Relaxed crystal structures

NiCu2 (P-3m1), relaxed in r2SCAN+rVV10:
{"group": "P-3m1", "cell": {"a": 2.485, "c": 6.118}, "sites": [["Ni", "1a", 0, 0, 0], ["Cu", "2d", "1/3", "2/3", 0.331]]}

La3Ni2Cu3 (Cmcm), relaxed in r2SCAN+rVV10:
{"group": "Cmcm", "cell": {"a": 4.021, "b": 10.591, "c": 15.625}, "sites": [["La", "4c", 0, 0.098, 0.25], ["La", "8f", 0, 0.3684, 0.09], ["Ni", "8f", 0, 0.3274, 0.6179], ["Cu", "4c", 0, 0.8048, 0.25], ["Cu", "8f", 0, 0.0853, 0.0532]]}
